Relaxed structures: P42/ncm AuBr(001) on P21/c ZrO2(111)

6 cells of AuBr(001) on 2 of ZrO2(111), with [100] along [10-1]; the film is strained by −0.7% and −4.9% in the plane and +3.2% along its normal. The learned potential PET-MAD placed the film on the substrate, for up to three pairs of terminations. DFT then relaxed up to 6 Å on each side of the interface, with the rest of the substrate held and the rest of the film rigid, and the same atoms of each slab alone.

The interface (36 Au, 36 Br, 112 O and 56 Zr atoms), relaxed in r2SCAN+rVV10:
240
Lattice="4.2106 6.7692 0 -10.4429 6.7692 0 0 0 51.84" pbc="T T F"
O -1.206 1.42 6.673
O -4.322 8.189 6.673
O -7.26 8.879 6.931
O 0.067 8.879 6.931
O -9.359 6.332 6.984
O -2.032 6.332 6.984
O -5.835 5.473 7.181
O 1.492 5.473 7.181
Zr -4.005 6.472 7.618
Zr 3.321 6.472 7.618
Zr -7.607 6.897 7.679
Zr -0.28 6.897 7.679
Zr -2.244 2.649 7.864
Zr 1.758 3.42 7.942
Zr -5.36 9.418 7.864
Zr -1.358 10.19 7.942
O -0.312 3.42 8.322
O -3.645 4.296 8.277
O -3.428 10.189 8.322
O -6.761 11.065 8.277
O -5.659 7.636 8.794
O 1.668 7.636 8.794
O -8.627 8.316 8.934
O -1.301 8.316 8.934
O -7.869 5.911 9.462
O -0.542 5.911 9.462
O -3.482 6.562 9.664
O 3.845 6.562 9.664
O -5.646 4.109 9.889
O 1.681 4.109 9.889
O -2.215 3.119 10.081
O -5.331 9.889 10.081
Zr -0.352 4.11 10.401
Zr -3.468 10.879 10.401
Zr -3.73 4.585 10.518
Zr -6.846 11.354 10.518
Zr -8.918 7.319 10.688
Zr -1.591 7.319 10.688
Zr -5.016 7.774 10.798
Zr 2.31 7.774 10.798
O -0.002 1.996 11.129
O -3.118 8.765 11.129
O -7.016 7.738 11.321
O 0.31 7.738 11.321
O -1.9 5.327 11.527
O -5.017 12.096 11.527
O -4.76 6.011 11.787
O 2.567 6.011 11.787
O -4.214 3.557 12.25
O -7.33 10.326 12.25
O 0.249 4.26 12.507
O -2.867 11.029 12.507
O -1.967 1.884 12.742
O -5.083 8.653 12.742
O -8.98 7.597 12.918
O -1.653 7.597 12.918
Zr -7.072 8.574 13.287
Zr 0.254 8.574 13.287
Zr -0.054 2.285 13.364
Zr -3.17 9.054 13.364
Zr -5.205 4.997 13.523
Zr 2.122 4.997 13.523
Zr -1.303 5.477 13.6
Zr -4.419 12.246 13.6
O -6.722 6.454 13.968
O 0.605 6.454 13.968
O -3.292 5.398 14.144
O -6.408 12.167 14.144
O 1.819 3.022 14.38
O -1.297 9.791 14.38
O -1.045 3.725 14.637
O -4.161 10.495 14.637
O -0.495 1.243 15.09
O -3.611 8.012 15.09
O -6.475 8.716 15.347
O 0.852 8.716 15.347
O -8.691 6.34 15.582
O -1.365 6.34 15.582
O -5.261 5.284 15.758
O 2.066 5.284 15.758
Zr -3.353 6.261 16.127
Zr -6.47 13.03 16.127
Zr -6.777 6.74 16.204
Zr 0.549 6.74 16.204
Zr -1.486 2.684 16.363
Zr -4.602 9.453 16.363
Zr -8.026 9.933 16.44
Zr -0.7 9.933 16.44
O -3.003 4.141 16.808
O -6.119 10.91 16.808
O 0.427 3.085 16.984
O -2.689 9.854 16.984
O -4.905 7.478 17.22
O 2.422 7.478 17.22
O -7.768 8.181 17.477
O -0.442 8.181 17.477
O -7.219 5.699 17.93
O 0.108 5.699 17.93
O -2.756 6.403 18.187
O -5.872 13.172 18.187
O -4.972 4.026 18.422
O 2.355 4.026 18.422
O -1.542 2.97 18.598
O -4.658 9.739 18.598
Zr 0.366 3.948 18.967
Zr -3.058 4.427 19.044
Zr -2.751 10.717 18.967
Zr -6.175 11.196 19.044
Zr -8.21 7.14 19.203
Zr -0.883 7.14 19.203
Zr -1.191 0.85 19.28
Zr -4.307 7.619 19.28
O 0.716 1.828 19.648
O -2.4 8.597 19.648
O -6.296 7.54 19.824
O 1.03 7.54 19.824
O -1.186 5.164 20.06
O -4.302 11.933 20.06
O -4.05 5.868 20.317
O 3.277 5.868 20.317
O -3.498 3.417 20.78
O -6.613 10.18 20.781
O 0.969 4.103 21.035
O -2.153 10.872 21.04
O -1.25 1.688 21.245
O -4.366 8.451 21.257
O -8.262 7.423 21.437
O -0.936 7.428 21.438
Zr -6.364 8.418 21.776
Zr 0.964 8.425 21.764
Zr 0.653 2.103 21.875
Zr -2.466 8.876 21.882
Zr -4.531 4.847 22.047
Zr 2.798 4.835 22.046
Zr -7.914 5.315 22.16
Zr -0.589 5.317 22.157
O -6.048 6.305 22.499
O 1.282 6.305 22.489
O -2.615 5.329 22.67
O -5.728 12.081 22.675
O -7.902 9.625 22.902
O -0.579 9.637 22.896
O -0.406 3.516 23.09
O -3.519 10.288 23.109
O 0.352 1.102 23.616
O -2.744 7.888 23.638
O -2.615 1.791 23.76
O -5.739 8.552 23.788
O -0.624 5.999 24.245
O -4.611 5.127 24.288
O 2.714 5.115 24.286
O -7.956 6.014 24.252
Zr -2.691 6.013 24.627
Zr -5.811 12.775 24.624
Zr -6.029 6.76 24.721
Zr 1.305 6.761 24.682
Zr -0.68 2.537 24.869
Zr -4.264 2.96 24.936
Zr -3.779 9.313 24.898
Zr -7.368 9.718 24.956
O -2.413 3.951 25.341
O -5.525 10.72 25.361
O 1.083 3.08 25.538
O -4.115 7.31 25.621
O 3.189 7.316 25.607
O -2.018 9.881 25.562
O -7.045 8.018 25.914
O 0.276 8.015 25.862
Br -6.525 5.444 28.059
Br 2.537 4.444 28.151
Br -0.912 6.527 28.201
Br -4.49 8.91 28.229
Br 0.529 1.005 28.291
Br -2.974 3.193 28.287
Au -6.148 4.06 30.113
Au -6.84 6.882 30.086
Au -4.059 7.458 30.215
Au -1.267 7.998 30.187
Au -7.524 9.747 30.155
Au -2.68 1.797 30.319
Au 0.133 2.385 30.325
Au -3.366 4.639 30.276
Au -0.576 5.186 30.271
Au 2.23 5.769 30.256
Au -9.631 6.344 30.302
Au -4.735 10.319 30.253
Br -7.153 8.278 32.14
Br -1.611 9.457 32.181
Br -0.229 3.815 32.325
Br -3.733 6.08 32.269
Br 1.882 7.134 32.318
Br -5.061 11.684 32.309
Br 0.466 0.973 34.664
Br -3.015 3.229 34.664
Br 2.572 4.357 34.664
Br -6.496 5.485 34.664
Br -0.909 6.614 34.664
Br -4.39 8.87 34.664
Au -0.931 0.696 36.709
Au -4.412 2.952 36.709
Au -1.621 3.515 36.712
Au 1.174 4.08 36.709
Au -7.893 5.209 36.709
Au -5.102 5.771 36.712
Au -2.307 6.337 36.709
Au 0.484 6.9 36.712
Au -8.583 8.028 36.712
Au -5.788 8.593 36.709
Au -2.996 9.156 36.712
Au -6.478 11.412 36.712
Br -0.223 3.797 38.755
Br -3.704 6.054 38.755
Br 1.883 7.182 38.755
Br -7.184 8.31 38.755
Br -1.598 9.438 38.755
Br -5.079 11.695 38.755
Br 0.461 0.968 41.127
Br -3.02 3.225 41.127
Br 2.566 4.353 41.127
Br -6.501 5.481 41.127
Br -0.915 6.609 41.127
Br -4.396 8.866 41.127
Au -2.674 1.815 43.154
Au 0.117 2.381 43.151
Au -6.155 4.071 43.154
Au -3.364 4.638 43.151
Au -0.569 5.2 43.154
Au 2.222 5.766 43.151
Au -9.636 6.328 43.154
Au -6.845 6.894 43.151
Au -4.049 7.456 43.154
Au -1.259 8.022 43.151
Au -7.53 9.712 43.154
Au -4.74 10.279 43.151
Br -0.226 3.793 45.185
Br -3.707 6.049 45.185
Br 1.879 7.177 45.185
Br -7.188 8.306 45.185
Br -1.601 9.434 45.185
Br -5.082 11.69 45.185

The strained slab of P42/ncm AuBr(001) alone (36 Au and 36 Br atoms), relaxed in r2SCAN+rVV10:
72
Lattice="4.2106 6.7692 0 -10.4429 6.7692 0 0 0 30.24" pbc="T T F"
Br 0.46 0.969 6.646
Br -3.021 3.225 6.646
Br 2.565 4.354 6.646
Br -6.502 5.482 6.646
Br -0.916 6.61 6.646
Br -4.397 8.866 6.646
Au -2.674 1.817 8.68
Au 0.12 2.378 8.678
Au -6.155 4.073 8.68
Au -3.361 4.635 8.678
Au -0.569 5.201 8.68
Au 2.225 5.763 8.678
Au -9.636 6.33 8.68
Au -6.842 6.891 8.678
Au -4.05 7.458 8.68
Au -1.256 8.019 8.678
Au -7.531 9.714 8.68
Au -4.737 10.276 8.678
Br -0.224 3.787 10.704
Br -3.705 6.044 10.704
Br 1.881 7.172 10.704
Br -7.186 8.3 10.704
Br -1.6 9.428 10.704
Br -5.081 11.685 10.704
Br 0.469 0.976 13.074
Br -3.011 3.232 13.074
Br 2.575 4.36 13.074
Br -6.492 5.488 13.074
Br -0.906 6.617 13.074
Br -4.387 8.873 13.074
Au -0.928 0.699 15.118
Au -4.409 2.955 15.118
Au -1.618 3.518 15.122
Au 1.177 4.083 15.118
Au -7.89 5.212 15.118
Au -5.099 5.774 15.122
Au -2.304 6.34 15.118
Au 0.488 6.903 15.122
Au -8.58 8.031 15.122
Au -5.785 8.596 15.118
Au -2.993 9.159 15.122
Au -6.474 11.415 15.122
Br -0.219 3.8 17.164
Br -3.7 6.057 17.164
Br 1.886 7.185 17.164
Br -7.181 8.313 17.164
Br -1.595 9.441 17.164
Br -5.076 11.698 17.164
Br 0.464 0.971 19.536
Br -3.017 3.228 19.536
Br 2.57 4.356 19.536
Br -6.498 5.484 19.536
Br -0.911 6.612 19.536
Br -4.392 8.869 19.536
Au -2.671 1.818 21.563
Au 0.12 2.384 21.56
Au -6.152 4.074 21.563
Au -3.361 4.641 21.56
Au -0.565 5.203 21.563
Au 2.225 5.769 21.56
Au -9.633 6.331 21.563
Au -6.842 6.897 21.56
Au -4.046 7.459 21.563
Au -1.256 8.025 21.56
Au -7.527 9.716 21.563
Au -4.737 10.282 21.56
Br -0.223 3.796 23.595
Br -3.704 6.052 23.595
Br 1.883 7.18 23.595
Br -7.185 8.309 23.595
Br -1.598 9.437 23.595
Br -5.079 11.693 23.595
